Relaxed structures: P63/mmc Ti2GaC(0001) on Fm-3m Cu(111)

3 cells of Ti2GaC(0001) on 4 of Cu(111), with [01-10] along [10-1]; the film is strained by −4.9% and −4.9% in the plane and +2.7% along its normal. The learned potential PET-MAD placed the film on the substrate, for up to three pairs of terminations. DFT then relaxed up to 6 Å on each side of the interface, with the rest of the substrate held and the rest of the film rigid, and the same atoms of each slab alone.

The interface (6 C, 24 Cu, 6 Ga and 12 Ti atoms), relaxed in r2SCAN+rVV10:
48
Lattice="5.0479 0 0 -2.5239 4.3716 0 0 0 38.4" pbc="T T F"
Cu 1.262 0.724 7.286
Cu 3.787 0.724 7.286
Cu 0.001 2.909 7.286
Cu 2.525 2.909 7.286
Cu 0 1.452 9.313
Cu 2.524 1.452 9.313
Cu -1.262 3.638 9.313
Cu 1.262 3.638 9.313
Cu 0.005 0.002 11.346
Cu 2.529 0.002 11.346
Cu -1.257 2.188 11.346
Cu 1.267 2.188 11.346
Cu 1.283 0.723 13.391
Cu 3.802 0.729 13.394
Cu 0.014 2.908 13.398
Cu 2.534 2.915 13.391
Cu 0.045 1.438 15.446
Cu 2.544 1.462 15.446
Cu -1.259 3.625 15.448
Cu 1.267 3.662 15.449
Cu 2.416 0.021 17.516
Cu -1.169 2.08 17.5
Cu 1.333 2.281 17.519
Cu 2.535 4.35 17.585
Ti 0.853 1.37 19.811
Ti 3.368 2.866 19.812
Ti 0.883 4.299 19.814
C 2.543 1.387 20.992
C 0.017 2.844 20.991
C 2.542 4.302 21.027
Ti 4.221 1.394 22.185
Ti 1.697 2.839 22.188
Ti -0.815 4.302 22.186
Ga 0.859 1.388 24.411
Ga 3.383 2.845 24.411
Ga 0.859 4.303 24.411
Ti 4.224 1.387 26.616
Ti 1.7 2.844 26.616
Ti -0.824 4.301 26.616
C 2.541 1.385 27.799
C 0.017 2.842 27.799
C 2.541 4.299 27.799
Ti 0.858 1.386 28.988
Ti 3.382 2.843 28.988
Ti 0.858 4.3 28.988
Ga 4.228 1.385 31.19
Ga 1.704 2.842 31.19
Ga -0.82 4.299 31.19

The strained slab of P63/mmc Ti2GaC(0001) alone (6 C, 6 Ga and 12 Ti atoms), relaxed in r2SCAN+rVV10:
24
Lattice="5.0479 0 0 -2.5239 4.3716 0 0 0 25.6" pbc="T T F"
Ti 0.86 1.392 7.099
Ti 3.383 2.849 7.099
Ti 0.86 4.306 7.099
C 2.542 1.392 8.285
C 0.018 2.849 8.285
C 2.542 4.306 8.285
Ti 4.225 1.393 9.473
Ti 1.701 2.85 9.473
Ti -0.823 4.307 9.473
Ga 0.859 1.392 11.7
Ga 3.383 2.849 11.7
Ga 0.859 4.306 11.7
Ti 4.224 1.39 13.905
Ti 1.7 2.848 13.905
Ti -0.824 4.305 13.905
C 2.54 1.388 15.088
C 0.016 2.845 15.088
C 2.54 4.303 15.088
Ti 0.858 1.389 16.276
Ti 3.382 2.847 16.276
Ti 0.858 4.304 16.276
Ga 4.227 1.389 18.478
Ga 1.703 2.846 18.478
Ga -0.821 4.303 18.478
